Relaxed structures from a DFT study of the reaction Si-C + H2 → Si-H + H-C of one molecule with one Si-C bond in amorphous silicon oxycarbide with 9% C and no H (modelled as Si42C10O64)

They can include metastable forms, forms that only their symmetry keeps from distorting, and reference structures, such as a clean host or a free molecule. Many lattices were held, and may come from another functional. Learned potentials proposed many of the starting structures, and made any amorphous part.

A cell of the film after the reaction (10 C, 2 H, 64 O and 42 Si atoms), relaxed in r2SCAN+rVV10:
118
Lattice="11.4653 -0.0098 0.0348 -0.0104 11.7536 -0.1837 0.0364 -0.1831 11.8966" pbc="T T T"
Si 0.825 6.288 -0.059
O 1.042 7.898 -0.064
Si 8.133 8.618 0.069
O 3.344 0.611 0.274
Si 2.493 3.964 0.347
Si 5.339 9.461 0.261
O 0.121 10.349 0.444
H 9.147 11.654 0.359
Si 5.542 3.903 0.63
O 9.16 5.396 0.561
O 1.061 3.349 0.831
C 9.767 8.256 0.945
Si 8.63 3.92 0.992
C 8.5 0.601 1.101
O 3.946 9.242 1.11
C 6.955 9.467 1.213
Si 9.925 6.457 1.523
C 3.827 3.906 1.628
C 0.219 5.905 1.661
Si 3.119 0.195 1.835
C 6.95 4.061 1.866
O 4.065 6.779 1.929
Si 0.09 3.989 1.991
Si 0.403 10.796 1.966
Si 7.636 11.074 1.965
C 9.883 3.206 2.123
O 2.002 10.873 2.107
O 11.29 0.535 2.217
O 4.564 11.482 2.163
Si 9.871 1.32 2.325
H 7.14 1.485 2.348
O 6.733 6.853 2.361
Si 3.743 8.298 2.414
Si 9.657 9.207 2.601
O 9.112 10.719 2.589
O 2.745 1.513 2.655
Si 6.869 8.424 2.712
Si 3.831 5.404 2.753
O 2.141 8.128 2.859
O 9.312 6.169 3.018
O 11.222 9.607 2.986
Si 6.728 2.642 3.059
Si 3.728 2.691 3.117
Si 6.667 5.429 3.117
Si 1.184 6.757 3.119
O 6.742 11.349 3.343
O 8.378 8.558 3.44
O 5.229 2.267 3.532
O 0.727 3.603 3.45
C 5.259 8.974 3.529
Si 5.196 10.822 3.493
O 5.159 5.076 3.609
Si 9.359 3.127 3.945
O 9.725 1.518 3.996
C 2.427 5.697 3.975
O 7.748 3.033 4.263
O 11.448 6.791 4.293
O 3.052 3.152 4.537
Si 10.033 6.002 4.477
Si 1.748 4.112 4.598
O 7.35 5.554 4.58
O 4.192 11.249 4.706
O 9.982 4.382 4.791
O 4.544 7.032 5.124
Si 5.464 8.319 5.247
Si 3.042 6.617 5.451
O 9.304 6.744 5.705
O 6.913 7.838 5.782
Si 7.716 6.436 5.876
O 2.088 7.898 5.855
O 1.017 4.173 6.054
Si 4.074 10.685 6.227
O 4.922 9.319 6.372
O 3.339 5.777 6.821
O 2.598 10.31 6.788
O 7.47 5.605 7.226
Si 1.943 8.864 7.178
O 4.885 0.01 7.254
Si 0.85 4.493 7.637
O 0.431 9.16 7.677
O 1.222 6.032 8.069
O 10.799 4.542 8.245
Si 2.8 6.391 8.233
O 2.819 8.019 8.321
O 1.878 3.52 8.449
O 10.263 7.28 8.532
O 9.413 9.967 8.488
Si 5.714 0.032 8.614
O 6.531 1.419 8.623
Si 10.624 8.855 8.693
O 6.78 10.578 8.67
Si 7.416 5.32 8.812
O 4.534 3.088 8.866
O 6.994 3.829 9.208
Si 10.371 5.803 9.239
Si 3.192 3.801 9.372
O 3.427 5.441 9.379
O 6.297 6.337 9.404
Si 5.965 2.647 9.512
Si 8.208 10.526 9.478
O 8.828 5.5 9.564
O 4.522 0.17 9.726
O 11.023 9.018 10.24
O 8.32 0.28 10.337
O 11.298 5.789 10.61
O 8.231 9.405 10.659
O 2.985 3.123 10.836
Si 6.09 6.57 10.992
O 5.252 7.96 11.175
Si 4.772 0.444 11.306
C 5.93 2.017 11.367
Si 7.819 1.347 11.528
O 8.57 2.811 11.532
O 5.473 10.756 11.493
O 5.575 5.126 11.615
O 7.54 6.995 11.582
O 2.268 5.332 11.763
Si 11.264 8.71 11.787

A cell of the film with the gas or its products, at a minimum along the reaction's path (10 C, 2 H, 64 O and 42 Si atoms), relaxed in r2SCAN+rVV10:
118
Lattice="11.5211 0.0333 0.2848 0.0338 11.5168 0.5109 0.2905 0.5199 11.7174" pbc="T T T"
O 0.256 8.872 0.517
Si 11.071 0.764 0.644
Si 7.923 7.454 0.692
O 4.884 2.694 0.885
C 4.302 5.557 0.908
O 9.734 1.375 1.364
O 1.626 4.494 1.449
Si 0.419 3.367 1.539
O 6.973 4.546 1.546
O 11.364 6.47 1.478
O 2.726 1.288 1.634
O 6.619 7.134 1.61
O 8.797 8.458 1.639
Si 9.98 5.634 1.659
Si 5.888 5.743 1.911
O 10.474 4.133 1.996
Si 0.533 9.328 2.041
Si 3.998 2.181 2.137
Si 2.953 5.157 2.177
C 0.27 11.158 2.22
O 7.418 1.447 2.392
Si 1.498 0.691 2.565
O 1.99 8.879 2.568
Si 8.93 1.076 2.714
O 4.889 1.169 3.038
O 9.276 6.288 2.961
C 0.764 2.352 3.12
O 2.592 6.472 3.102
Si 9.213 7.92 3.141
C 3.583 3.698 3.194
O 5.548 5.643 3.491
Si 6.335 1.647 3.56
O 9.075 11.015 3.631
C 10.765 8.722 3.665
Si 2.472 7.951 3.811
O 6.315 3.203 3.91
Si 10.587 10.527 3.888
O 9.562 1.778 4.034
Si 2.102 3.229 4.137
Si 5.105 4.221 4.155
O 2.188 11.238 4.226
O 8.103 8.099 4.294
O 3.903 8.576 4.301
Si 10.906 2.4 4.666
O 1.411 4.588 4.728
O 6.813 0.857 4.849
O 10.443 3.89 5.142
O 2.567 2.225 5.34
O 11.308 10.866 5.316
Si 11.197 8.039 5.39
C 1.428 8.461 5.379
Si 1.361 10.377 5.357
O 11.02 6.422 5.455
O 3.611 6.497 5.728
O 5.902 7.75 5.685
Si 4.335 7.978 5.747
Si 7.383 8.33 5.701
O 5.052 4.332 5.763
Si 11.51 4.927 5.756
O 11.573 1.747 6.036
O 7.347 9.913 5.962
Si 1.562 1.391 6.304
Si 6.57 11.235 6.427
O 4.971 10.938 6.463
Si 4.178 5.3 6.68
O 10.344 8.625 6.679
C 1.934 11.096 6.927
O 0.27 4.59 7.043
O 8.071 7.601 6.968
Si 1.874 8.089 7.24
O 2.962 4.44 7.258
C 3.684 8.651 7.412
Si 3.713 10.586 7.43
O 5.016 6.081 7.822
Si 9.231 8.318 7.844
O 7.216 11.744 7.809
O 1.843 1.8 7.855
H 8.087 4.947 7.946
Si 1.58 4.966 7.92
O 1.647 6.597 7.855
H 8.49 4.319 7.968
O 0.879 8.986 8.228
Si 0.915 10.591 8.432
Si 4.647 7.484 8.569
O 8.698 9.677 8.563
O 3.971 11.596 8.732
Si 2.655 0.829 8.918
O 11.051 11.457 8.924
O 9.687 7.281 8.996
O 6.008 8.21 9.071
Si 7.836 10.967 9.08
O 1.569 4.229 9.345
Si 10.292 0.822 9.597
O 10.447 2.452 9.56
O 1.761 11.037 9.767
O 3.871 6.977 9.902
O 6.521 10.587 9.979
O 8.769 11.942 9.96
O 10.717 5.083 10.069
O 2.846 1.821 10.158
Si 10.267 6.622 10.353
Si 6.233 9.073 10.436
Si 2.202 3.299 10.518
Si 10.527 3.604 10.733
O 11.613 7.498 10.697
O 3.582 4.143 10.86
O 6.472 4.773 10.914
O 7.651 8.67 11.085
O 8.987 3.733 11.39
O 4.959 8.762 11.414
Si 3.984 7.422 11.466
C 0.587 2.986 11.58
Si 4.973 4.516 11.634
O 10.934 11.944 11.564
Si 7.933 4.928 11.761
O 2.437 7.711 11.835
Si 0.838 7.863 11.779
C 9.134 6.45 11.853

A cell of the film after the reaction (10 C, 2 H, 64 O and 42 Si atoms), relaxed in r2SCAN+rVV10:
118
Lattice="11.5211 0.0333 0.2848 0.0338 11.5168 0.5109 0.2905 0.5199 11.7174" pbc="T T T"
Si 11.032 0.787 0.565
O 4.783 2.59 0.813
Si 7.734 7.318 0.803
C 4.256 5.477 0.899
O 11.208 6.352 1.115
O 9.694 1.353 1.317
Si 0.383 3.342 1.516
O 1.567 4.489 1.456
O 2.68 1.251 1.569
O 8.668 8.368 1.629
O 6.74 4.32 1.653
Si 9.905 5.547 1.659
O 6.451 7.063 1.754
Si 0.533 9.293 1.903
O 10.444 4.077 2.043
Si 5.773 5.623 1.978
Si 3.953 2.116 2.107
C 0.255 11.13 2.093
Si 2.911 5.12 2.166
O 7.38 1.431 2.363
Si 1.461 0.648 2.49
O 1.984 8.877 2.496
Si 8.894 1.046 2.669
O 4.855 1.104 2.998
O 9.404 6.27 3.012
C 0.725 2.297 3.072
O 2.565 6.446 3.082
Si 9.203 7.889 3.104
C 3.545 3.635 3.166
Si 6.298 1.567 3.547
C 10.776 8.708 3.518
O 5.453 5.556 3.561
O 9.066 10.979 3.553
Si 2.473 7.948 3.737
Si 10.591 10.508 3.767
O 9.517 1.743 3.995
O 6.249 3.091 4.005
Si 2.053 3.181 4.087
O 2.199 11.205 4.132
Si 5.039 4.118 4.2
O 8.096 8.032 4.264
O 3.918 8.518 4.257
Si 10.863 2.373 4.615
O 1.366 4.549 4.666
O 6.817 0.723 4.785
O 10.4 3.873 5.071
Si 11.202 8.039 5.225
O 11.325 10.89 5.179
O 2.534 2.202 5.301
C 1.418 8.457 5.28
Si 1.356 10.369 5.265
O 11.019 6.43 5.404
Si 11.465 4.914 5.684
O 3.58 6.442 5.707
O 5.888 7.637 5.692
Si 4.322 7.912 5.711
Si 7.37 8.222 5.673
O 5.006 4.259 5.808
O 7.304 9.799 5.937
O 11.534 1.736 5.99
Si 1.523 1.37 6.252
O 10.245 8.773 6.345
O 4.949 10.895 6.431
Si 6.555 11.131 6.391
Si 4.126 5.256 6.682
C 1.916 11.083 6.844
O 8.113 7.524 6.931
O 0.206 4.555 6.974
Si 1.826 8.071 7.132
O 2.903 4.378 7.218
C 3.63 8.619 7.36
Si 3.678 10.558 7.382
Si 9.352 8.307 7.623
O 1.597 6.562 7.719
O 1.802 1.766 7.807
Si 1.522 4.929 7.836
O 7.227 11.596 7.774
O 4.908 6.04 7.858
O 0.786 8.993 8.067
Si 0.878 10.59 8.331
O 10.241 7.197 8.403
O 8.811 9.554 8.542
Si 4.551 7.469 8.565
O 3.936 11.568 8.692
O 11.057 11.526 8.821
Si 2.609 0.794 8.872
O 5.926 8.198 9.026
Si 7.914 10.857 9.034
O 1.471 4.221 9.279
Si 10.292 0.897 9.496
O 10.412 2.539 9.494
O 1.726 10.979 9.684
O 8.796 11.933 9.85
Si 10.779 6.877 9.889
O 3.784 7.012 9.924
O 6.658 10.473 10.007
O 2.755 1.798 10.112
O 10.645 5.248 10.118
O 0.738 7.313 10.127
Si 6.23 8.98 10.42
Si 2.124 3.292 10.457
Si 10.474 3.698 10.682
H 9.964 7.817 10.654
O 3.501 4.132 10.801
O 6.397 4.654 10.932
O 7.568 8.403 11.095
H 9.235 6.402 11.19
O 8.932 3.705 11.344
O 4.961 8.729 11.422
C 0.528 3.022 11.531
Si 3.992 7.39 11.499
O 10.934 11.995 11.456
Si 4.885 4.444 11.616
Si 0.941 7.773 11.664
Si 7.778 4.747 11.89
O 2.501 7.681 12.031
O 0.552 9.293 12.108
C 8.815 6.234 12.161

A cell of the film with the gas or its products, at a minimum along the reaction's path (10 C, 2 H, 64 O and 42 Si atoms), relaxed in r2SCAN+rVV10:
118
Lattice="12.1767 0.158 0.2167 0.1586 11.6059 -0.4266 0.2166 -0.4225 12.1184" pbc="T T T"
Si 0.831 10.438 -0.261
O 0.789 0.436 0.007
Si 2.401 4.035 0.145
O 7.171 9.571 0.177
Si 4.493 6 0.294
C 4.926 7.828 0.533
C 3.739 2.769 0.573
Si 3.134 8.58 0.669
Si 5.469 3.264 0.945
Si 11.968 4.801 0.871
O 3.527 0.117 1.03
O 6.468 1.951 1.08
O 10.801 5.886 1.067
C 1.721 7.431 1.143
C 11.436 3.012 1.185
Si 9.483 2.856 1.256
O 0.546 10.071 1.291
C 8.366 4.489 1.388
Si 7.746 9.879 1.631
C 1.326 4.501 1.714
Si 3.186 1.506 1.801
O 3.831 5.736 1.846
O 7.639 11.442 1.752
O 3.188 9.625 1.911
Si 9.578 5.639 2.043
Si 0.599 8.626 2.017
O 9.297 9.625 1.996
O 1.625 1.7 2.217
Si 2.251 6.029 2.306
Si 5.776 7.729 2.298
O 11.325 8.108 2.28
Si 7.319 1.388 2.38
Si 0.559 2.921 2.416
O 8.803 2.047 2.515
O 5.734 3.861 2.464
O 8.97 7.052 2.466
O 6.427 6.286 2.572
O 6.942 8.83 2.553
Si 7.033 4.782 2.729
Si 9.843 8.364 2.813
O 5.287 10.831 3.013
O 3.976 1.545 3.217
Si 4.111 9.726 3.216
O 10.223 4.869 3.336
O 4.685 8.213 3.424
O 0.988 8.845 3.578
O 6.521 1.498 3.804
O 2.04 6.508 3.881
Si 5.117 0.744 4.044
O 12.244 3.047 4.186
O 7.734 4.543 4.184
O 9.803 8.454 4.423
O 3.212 10.282 4.405
Si 9.295 4.6 4.653
Si 1.16 7.674 4.686
O 9.839 3.214 5.298
O 11.914 7.149 5.292
O 9.545 5.929 5.542
Si 10.318 7.368 5.514
O 4.726 0.566 5.621
Si 11.436 2.967 5.592
Si 3.505 11.388 5.553
O 2.164 0.877 5.941
O 1.741 8.417 6.023
O 11.783 1.598 6.407
O 11.802 4.176 6.614
O 9.953 8.009 6.934
O 3.368 10.46 6.89
Si 0.913 0.86 6.977
O 0.831 10.886 6.953
Si 1.932 9.663 7.077
Si 11.175 4.542 8.071
O 1.421 1.792 8.213
O 11.315 6.143 8.22
O 9.628 4.01 8.259
Si 10.348 7.424 8.377
O 1.878 9.049 8.564
O 2.436 4.329 8.807
O 7.022 3.278 9.056
O 11.042 8.7 9.082
Si 1.408 3.097 9.209
O 12.089 3.842 9.195
O 5.007 4.937 9.19
O 9.064 6.874 9.203
O 3.389 6.97 9.238
Si 8.635 3.257 9.312
O 9.17 1.729 9.473
Si 3.478 5.349 9.563
Si 2.34 8.123 9.79
O 4.66 2.462 9.97
Si 5.729 3.705 9.974
O 9.894 10.948 10.103
O 6.912 7.846 10.243
O 1.174 7.162 10.423
Si 10.584 9.505 10.406
O 3.622 0.138 10.594
Si 8.445 7.403 10.595
Si 9.92 0.944 10.675
O 11.511 1.282 10.679
O 8.697 4.026 10.724
Si 3.576 1.72 10.942
C 1.836 2.461 10.925
H 11.159 3.825 10.877
O 5.309 9.796 10.968
O 9.512 8.521 11.119
H 10.567 3.869 11.316
C 2.685 9.2 11.302
O 11.906 9.72 11.275
Si 3.921 10.56 11.266
O 0.571 4.935 11.409
C 3.214 5.201 11.387
Si 6.136 8.52 11.502
Si 1.619 6.163 11.631
Si 0.402 1.456 11.656
C 6.061 4.254 11.812
O 8.251 6.299 11.774
Si 7.881 4.711 11.936
O 9.322 1.513 12.074

A cell of the film with the gas or its products, at a minimum along the reaction's path (10 C, 2 H, 64 O and 42 Si atoms), relaxed in r2SCAN+rVV10:
118
Lattice="12.1767 0.158 0.2167 0.1586 11.6059 -0.4266 0.2166 -0.4225 12.1184" pbc="T T T"
Si 0.81 10.377 -0.264
Si 2.413 3.982 0.16
O 7.148 9.532 0.186
Si 4.512 5.954 0.308
C 3.752 2.723 0.581
C 4.922 7.784 0.55
Si 3.13 8.531 0.676
Si 11.988 4.75 0.897
O 3.5 0.071 1.036
Si 5.485 3.219 0.95
O 6.476 1.903 1.089
O 10.816 5.824 1.086
C 1.723 7.375 1.148
C 11.426 2.978 1.168
Si 9.476 2.812 1.251
O 0.552 10.027 1.296
C 8.373 4.448 1.404
Si 7.738 9.838 1.631
C 1.339 4.449 1.737
Si 3.182 1.464 1.806
O 7.635 11.399 1.771
O 3.841 5.686 1.857
O 3.182 9.575 1.918
Si 0.601 8.578 2.014
O 9.296 9.581 1.962
Si 9.587 5.591 2.056
O 1.613 1.652 2.209
Si 2.264 5.982 2.319
Si 5.774 7.694 2.318
O 11.324 8.066 2.252
Si 7.321 1.345 2.394
Si 0.558 2.879 2.428
O 8.968 7.013 2.426
O 8.805 2.009 2.522
O 5.743 3.819 2.469
O 6.426 6.25 2.592
O 6.944 8.792 2.567
Si 7.036 4.746 2.738
Si 9.842 8.323 2.78
O 5.278 10.793 3.019
O 3.964 1.503 3.226
Si 4.1 9.691 3.226
O 10.228 4.849 3.363
O 4.682 8.182 3.442
O 0.981 8.796 3.575
O 6.513 1.46 3.812
O 2.054 6.469 3.892
Si 5.109 0.706 4.052
O 12.235 3.005 4.196
O 7.737 4.506 4.194
O 9.804 8.409 4.388
O 3.192 10.261 4.404
Si 9.294 4.573 4.674
Si 1.159 7.63 4.686
O 9.845 3.193 5.322
O 11.913 7.094 5.269
Si 10.32 7.339 5.492
O 4.716 0.528 5.63
Si 11.437 2.921 5.614
O 9.536 5.907 5.559
Si 3.495 11.351 5.566
O 2.163 0.85 5.99
O 1.721 8.382 6.026
O 11.77 1.531 6.396
O 11.828 4.095 6.672
O 9.979 8.024 6.895
O 3.364 10.407 6.893
Si 0.893 0.827 7.003
O 0.83 10.851 6.987
Si 1.925 9.619 7.088
Si 11.169 4.504 8.107
O 1.343 1.794 8.231
O 11.277 6.114 8.182
O 9.623 3.975 8.26
Si 10.323 7.407 8.336
O 1.879 8.989 8.569
O 2.397 4.299 8.835
O 7.081 3.298 9.146
O 8.984 6.894 9.1
O 11.041 8.649 9.075
O 4.999 4.87 9.193
O 3.406 6.919 9.25
Si 1.353 3.082 9.254
O 12.027 3.851 9.309
Si 8.695 3.224 9.363
O 9.171 1.673 9.47
Si 3.476 5.296 9.574
Si 2.347 8.066 9.795
O 4.692 2.407 9.985
Si 5.742 3.67 10.004
O 9.932 10.914 10.087
O 6.857 7.799 10.24
O 1.194 7.087 10.424
Si 10.572 9.454 10.393
Si 8.403 7.368 10.529
O 3.615 0.093 10.598
H 11.049 6.183 10.579
Si 9.928 0.906 10.677
O 11.505 1.294 10.675
O 8.902 3.935 10.804
Si 3.588 1.677 10.945
C 1.846 2.413 10.941
O 5.291 9.756 10.984
O 9.436 8.514 11.059
H 10.742 6.483 11.18
C 2.673 9.149 11.305
O 11.88 9.62 11.299
Si 3.901 10.515 11.271
O 0.592 4.851 11.426
C 3.232 5.145 11.402
Si 6.116 8.478 11.514
Si 1.631 6.096 11.64
Si 0.402 1.417 11.657
O 8.255 6.241 11.695
C 6.101 4.207 11.818
Si 7.947 4.65 11.923
O 0.965 -0.048 12.107
O 9.321 1.439 12.088

A cell of the film with the gas or its products, at a minimum along the reaction's path (10 C, 2 H, 64 O and 42 Si atoms), relaxed in r2SCAN+rVV10:
118
Lattice="12.1767 0.158 0.2167 0.1586 11.6059 -0.4266 0.2166 -0.4225 12.1184" pbc="T T T"
Si 0.906 10.467 -0.329
Si 2.356 4.076 0.081
Si 11.907 5.006 0.344
Si 4.472 6 0.268
O 7.314 9.261 0.251
C 3.692 2.834 0.563
C 4.917 7.811 0.563
Si 3.163 8.613 0.649
Si 5.429 3.296 0.926
O 10.699 5.894 0.893
O 6.365 1.942 1.04
O 3.553 0.187 1.081
C 1.713 7.495 1.069
O 0.584 10.111 1.224
Si 9.365 2.656 1.32
H 11.093 3.696 1.315
C 11.286 2.621 1.432
C 8.359 4.417 1.41
C 1.115 4.522 1.461
O 7.382 11.36 1.566
Si 7.698 9.823 1.694
Si 3.169 1.581 1.815
O 3.717 5.679 1.777
Si 0.579 8.666 1.943
O 3.181 9.657 1.885
Si 9.568 5.635 1.972
O 9.236 9.711 2.145
O 1.619 1.78 2.229
Si 2.122 6.026 2.17
O 11.291 8.165 2.159
Si 7.161 1.295 2.326
Si 0.487 2.937 2.406
O 8.96 7.072 2.356
Si 5.728 7.716 2.352
O 8.649 1.882 2.543
O 5.713 3.863 2.454
O 6.393 6.274 2.608
Si 7.022 4.767 2.73
O 6.87 8.834 2.659
Si 9.833 8.365 2.783
O 5.227 10.832 3.047
O 3.942 1.599 3.241
Si 4.048 9.736 3.224
O 10.249 4.949 3.29
O 4.593 8.209 3.44
O 0.941 8.837 3.518
O 6.468 1.446 3.785
O 1.945 6.474 3.76
O 0.171 3.052 4.004
Si 5.053 0.75 4.052
O 7.754 4.537 4.17
O 9.824 8.388 4.389
O 3.121 10.353 4.365
Si 9.323 4.617 4.604
Si 1.139 7.661 4.619
O 9.891 3.229 5.215
O 11.923 7.129 5.292
O 9.557 5.906 5.546
Si 10.328 7.341 5.511
Si 3.473 11.439 5.523
O 4.704 0.598 5.631
Si 11.474 3.015 5.577
O 2.16 0.952 5.933
O 1.758 8.418 5.942
O 11.776 1.606 6.336
O 11.803 4.17 6.663
O 3.381 10.485 6.83
Si 0.889 0.884 6.937
O 9.956 8.006 6.914
O 0.834 10.892 6.863
Si 1.949 9.681 6.981
Si 11.15 4.536 8.107
O 1.347 1.81 8.194
O 11.297 6.138 8.225
O 9.606 3.992 8.255
Si 10.346 7.429 8.363
O 1.974 9.129 8.485
O 2.404 4.341 8.771
O 11.073 8.698 9.046
O 7.062 3.307 9.13
O 5.008 4.926 9.142
O 3.457 6.999 9.148
Si 1.359 3.115 9.194
O 9.051 6.904 9.184
Si 8.677 3.225 9.349
O 12.021 3.838 9.264
O 9.158 1.672 9.458
Si 3.48 5.368 9.489
Si 2.499 8.237 9.697
O 4.639 2.497 9.964
Si 5.725 3.723 9.972
O 9.876 10.894 10.089
O 1.281 7.406 10.339
O 6.922 7.839 10.255
Si 10.632 9.481 10.386
O 3.733 0.166 10.633
Si 8.469 7.396 10.612
Si 9.874 0.887 10.68
O 11.455 1.259 10.732
O 8.875 3.919 10.795
Si 3.564 1.748 10.941
C 1.797 2.478 10.899
O 0.528 5.345 11.091
O 9.605 8.464 11.123
O 11.966 9.777 11.213
O 5.467 9.868 11.172
C 3.205 5.255 11.315
C 2.812 9.264 11.267
Si 4.041 10.618 11.335
Si 1.69 6.359 11.508
H 11.568 3.569 11.565
Si 6.186 8.473 11.559
Si 0.361 1.445 11.684
O 8.284 6.219 11.717
C 6.075 4.257 11.794
Si 7.937 4.637 11.919
O 1.092 0.04 12.078
O 9.222 1.417 12.074

A cell of the film after the reaction (10 C, 2 H, 64 O and 42 Si atoms), relaxed in r2SCAN+rVV10:
118
Lattice="12.1767 0.158 0.2167 0.1586 11.6059 -0.4266 0.2166 -0.4225 12.1184" pbc="T T T"
Si 0.913 10.422 -0.344
Si 2.345 4.058 0.083
O 7.29 9.301 0.233
Si 4.466 5.989 0.263
Si 11.883 5.003 0.472
C 3.699 2.828 0.555
C 4.915 7.8 0.555
Si 3.157 8.587 0.641
Si 5.44 3.296 0.912
O 6.391 1.955 1.019
O 10.722 5.979 0.954
O 3.543 0.172 1.068
C 1.698 7.473 1.067
O 0.588 10.103 1.217
Si 9.43 2.763 1.274
C 8.372 4.468 1.388
C 11.333 2.37 1.461
C 1.113 4.51 1.493
O 7.448 11.394 1.555
Si 7.704 9.844 1.674
Si 3.183 1.572 1.806
O 3.711 5.667 1.775
H 11.228 1.368 1.933
O 3.181 9.64 1.871
Si 9.569 5.668 1.994
Si 0.585 8.662 1.951
O 9.24 9.717 2.132
O 1.639 1.786 2.231
Si 2.124 6.018 2.184
O 11.29 8.185 2.2
Si 7.218 1.334 2.3
Si 5.735 7.725 2.341
Si 0.485 2.939 2.376
O 5.728 3.868 2.436
O 8.953 7.089 2.417
O 8.695 1.959 2.492
O 6.393 6.281 2.606
O 6.877 8.846 2.634
Si 7.03 4.779 2.719
Si 9.83 8.391 2.811
O 5.243 10.837 3.01
O 3.973 1.6 3.222
Si 4.058 9.746 3.204
O 10.247 4.934 3.288
O 4.606 8.221 3.432
O 0.972 8.84 3.519
O 6.507 1.454 3.759
O 1.953 6.47 3.771
Si 5.09 0.752 4.026
O 0.143 3.038 3.975
O 7.757 4.539 4.16
O 3.138 10.372 4.346
O 9.827 8.434 4.417
Si 9.324 4.618 4.605
Si 1.15 7.664 4.622
O 9.89 3.236 5.232
O 11.925 7.145 5.287
O 9.559 5.922 5.529
Si 10.33 7.357 5.512
O 4.735 0.595 5.607
Si 11.479 3.011 5.571
Si 3.342 -0.163 5.943
O 1.777 8.414 5.941
O 2.194 0.963 5.956
O 11.796 1.596 6.313
O 11.817 4.154 6.673
O 3.403 10.475 6.817
Si 0.902 0.881 6.935
O 9.959 8.004 6.923
O 0.855 10.887 6.856
Si 1.969 9.676 6.981
Si 11.148 4.533 8.109
O 1.32 1.805 8.204
O 9.595 4.01 8.231
O 11.304 6.135 8.229
Si 10.351 7.427 8.369
O 1.975 9.11 8.483
O 2.371 4.322 8.783
O 11.067 8.705 9.048
O 7.059 3.299 9.12
O 4.987 4.904 9.129
O 3.433 6.967 9.139
Si 1.326 3.1 9.216
O 9.053 6.904 9.185
Si 8.676 3.242 9.333
O 11.986 3.828 9.293
O 9.185 1.698 9.441
Si 3.46 5.34 9.488
Si 2.471 8.194 9.693
O 4.638 2.481 9.958
Si 5.72 3.712 9.963
O 9.878 10.919 10.096
O 6.911 7.842 10.242
O 1.252 7.343 10.329
Si 10.62 9.497 10.382
O 3.718 0.153 10.62
Si 8.459 7.412 10.601
Si 9.895 0.916 10.669
O 11.486 1.245 10.716
O 8.869 3.967 10.766
Si 3.561 1.736 10.936
C 1.787 2.46 10.914
O 0.517 5.243 11.14
O 9.583 8.489 11.113
O 5.439 9.856 11.146
O 11.955 9.761 11.217
C 3.195 5.233 11.317
C 2.803 9.218 11.255
Si 4.014 10.6 11.32
Si 1.663 6.308 11.51
Si 6.172 8.474 11.547
Si 0.386 1.379 11.691
O 8.276 6.253 11.725
C 6.075 4.261 11.78
H 11.465 3.477 11.879
Si 7.934 4.668 11.903
O 1.161 -0.019 12.018
O 9.252 1.499 12.043

A cell of the film after the gas was taken out (10 C, 64 O and 42 Si atoms), relaxed in r2SCAN+rVV10:
116
Lattice="12.1767 0.158 0.2167 0.1586 11.6059 -0.4266 0.2166 -0.4225 12.1184" pbc="T T T"
Si 0.839 10.439 -0.266
O 0.774 0.437 0
Si 2.398 4.034 0.143
O 7.217 9.477 0.196
Si 4.499 6 0.29
C 4.925 7.823 0.541
C 3.739 2.78 0.575
Si 3.133 8.574 0.66
Si 5.471 3.276 0.944
Si 11.955 4.816 0.852
O 3.494 0.127 1.043
O 10.769 5.88 1.03
O 6.467 1.966 1.066
C 11.413 3.034 1.148
C 1.715 7.428 1.127
Si 9.466 2.853 1.24
O 0.561 10.078 1.288
C 8.356 4.486 1.407
Si 7.738 9.872 1.649
C 1.311 4.516 1.699
O 7.586 11.436 1.685
Si 3.172 1.524 1.806
O 3.829 5.729 1.837
O 3.176 9.617 1.902
Si 9.566 5.65 2.035
Si 0.596 8.626 2.001
O 9.286 9.664 2.049
O 1.606 1.724 2.209
O 11.314 8.121 2.235
Si 2.251 6.033 2.292
Si 5.765 7.735 2.32
Si 7.311 1.381 2.359
Si 0.544 2.949 2.407
O 8.958 7.077 2.417
O 8.799 2.032 2.503
O 5.727 3.867 2.467
O 6.419 6.294 2.603
O 6.923 8.845 2.587
Si 7.025 4.787 2.74
Si 9.844 8.37 2.803
O 5.264 10.838 3
O 3.961 1.558 3.222
Si 4.088 9.736 3.212
O 10.222 4.915 3.341
O 4.661 8.224 3.434
O 0.971 8.832 3.567
O 6.519 1.486 3.785
O 2.055 6.51 3.869
Si 5.108 0.749 4.035
O 12.239 3.085 4.181
O 7.737 4.545 4.19
O 9.827 8.427 4.412
O 3.182 10.315 4.387
Si 9.298 4.613 4.657
Si 1.166 7.665 4.676
O 9.853 3.23 5.294
O 11.933 7.115 5.28
Si 10.34 7.355 5.511
O 4.73 0.567 5.615
Si 11.443 2.97 5.599
O 9.549 5.928 5.565
Si 3.505 11.399 5.552
O 2.181 0.905 5.978
O 1.74 8.419 6.01
O 11.784 1.571 6.363
O 11.82 4.129 6.677
O 10.001 8.025 6.921
O 3.378 10.45 6.875
Si 0.903 0.868 6.979
O 0.841 10.89 6.952
Si 1.938 9.662 7.066
Si 11.169 4.527 8.12
O 1.347 1.823 8.219
O 11.319 6.132 8.225
O 9.617 4.01 8.264
Si 10.365 7.424 8.365
O 1.889 9.045 8.553
O 2.379 4.339 8.819
O 7.076 3.34 9.145
O 11.071 8.688 9.078
Si 1.35 3.11 9.242
O 4.984 4.91 9.178
O 9.052 6.897 9.161
O 3.391 6.961 9.232
O 12.011 3.842 9.313
Si 8.69 3.253 9.365
O 9.164 1.7 9.469
Si 3.46 5.337 9.556
Si 2.348 8.121 9.78
O 4.683 2.453 9.978
Si 5.732 3.715 9.994
O 9.915 10.93 10.097
O 6.905 7.851 10.236
O 1.179 7.164 10.411
Si 10.603 9.488 10.4
O 3.641 0.137 10.604
Si 8.444 7.403 10.569
Si 9.918 0.926 10.676
O 11.5 1.3 10.677
O 8.895 3.96 10.809
Si 3.585 1.721 10.943
C 1.839 2.456 10.93
O 5.342 9.82 11.04
O 9.528 8.501 11.102
C 2.698 9.201 11.292
O 11.918 9.7 11.279
Si 3.932 10.564 11.284
O 0.542 4.934 11.379
C 3.211 5.196 11.383
Si 6.148 8.507 11.519
Si 0.396 1.46 11.65
Si 1.607 6.155 11.616
O 8.267 6.267 11.715
C 6.088 4.256 11.807
Si 7.937 4.681 11.923
O 9.313 1.475 12.08
